Relaxed structures from a DFT study of the aqueous cleavage of the Si-H bond of SiH(GeH3)F-H (a cluster model of SiGe) by HF2⁻; 3 further explicit waters

They can include metastable forms and fragments. Learned potentials proposed many of the starting structures.

The reactants' complex (3 F, 1 Ge, 12 H, 3 O and 1 Si atoms, charge -1, singlet), relaxed in B3LYP-D4 in a continuum of water:
20
pbc="F F F"
F 0.83 -1.255 -3.098
Si 0.043 -0.423 -1.885
Ge 1.082 1.725 -1.967
H 0.337 -1.268 -0.711
F -1.246 -2.747 2.003
F -2.64 -1.186 1.076
O 0.929 1.045 1.788
O 1.255 -1.684 2.417
O -1.163 0.673 0.043
H -1.361 -0.486 -2.343
H 1.677 1.973 -3.371
H 2.237 1.82 -0.948
H 0.082 2.858 -1.662
H 0.364 -2.062 2.265
H 0.164 0.983 1.167
H 1.665 1.344 1.232
H -1.92 -2.004 1.559
H 1.161 -0.73 2.199
H -1.78 -0.006 0.438
H -1.715 1.43 -0.203

The products' complex (3 F, 1 Ge, 12 H, 3 O and 1 Si atoms, charge -1, singlet), relaxed in B3LYP-D4 in a continuum of water:
20
pbc="F F F"
F 1.343 0.605 -1.132
Si -0.063 -0.228 -1.804
Ge -0.139 -1.747 0.052
H 2.892 -2.456 -1.838
F -1.468 -0.988 -2.473
F -0.912 1.202 -1.672
O -0.953 1.004 2.527
O -2.736 1.664 0.49
O 1.409 1.73 1.326
H 0.676 -0.408 -3.075
H 0.954 -1.525 1.124
H 0.003 -3.213 -0.427
H -1.504 -1.674 0.78
H -0.087 1.25 2.115
H -0.932 0.037 2.583
H 3.011 -2.251 -1.115
H -2.19 1.537 -0.305
H 1.431 2.69 1.195
H 1.399 1.35 0.419
H -2.134 1.422 1.231

An intermediate (3 F, 1 Ge, 12 H, 3 O and 1 Si atoms, charge -1, singlet), relaxed in B3LYP-D4 in a continuum of water:
20
pbc="F F F"
F -0.512 1.141 -2.389
Si 0.461 1.712 -0.981
Ge -1.39 1.259 0.482
H 0.58 3.061 -1.59
F 1.462 2.235 0.423
F -1.324 -2.571 1.892
O 2.091 -0.127 1.617
O 0.54 -2.063 0.427
O -0.429 -1.561 -2.099
H 1.485 0.685 -1.3
H -0.973 0.905 1.93
H -2.307 0.115 -0.013
H -2.308 2.505 0.604
H -0.552 -2.34 1.276
H 1.824 -0.097 2.549
H 1.909 0.777 1.274
H 1.081 -1.316 0.788
H 0.222 -1.805 -0.474
H -0.531 -0.601 -2.287
H -1.329 -1.918 -2.13

An intermediate (3 F, 1 Ge, 12 H, 3 O and 1 Si atoms, charge -1, singlet), relaxed in B3LYP-D4 in a continuum of water:
20
pbc="F F F"
F 1.261 1.194 -3.59
Si 1.316 0.462 -2.043
Ge -1.013 0.689 -1.532
H 1.815 -0.849 -2.513
F 0.341 -2.713 0.315
F -1.371 -2.365 1.787
O 0.95 1.094 1.962
O 1.575 -0.455 -0.149
O -1.625 0.242 2.292
H 2.267 1.432 -1.458
H -1.839 1.129 -2.765
H -1.248 1.751 -0.433
H -1.628 -0.629 -1.013
H 1.099 -1.315 0.007
H 0.917 2.026 1.698
H 0.003 0.836 2.114
H -0.532 -2.544 1.062
H 1.363 0.127 0.632
H -1.565 -0.726 2.1
H -2.085 0.616 1.525
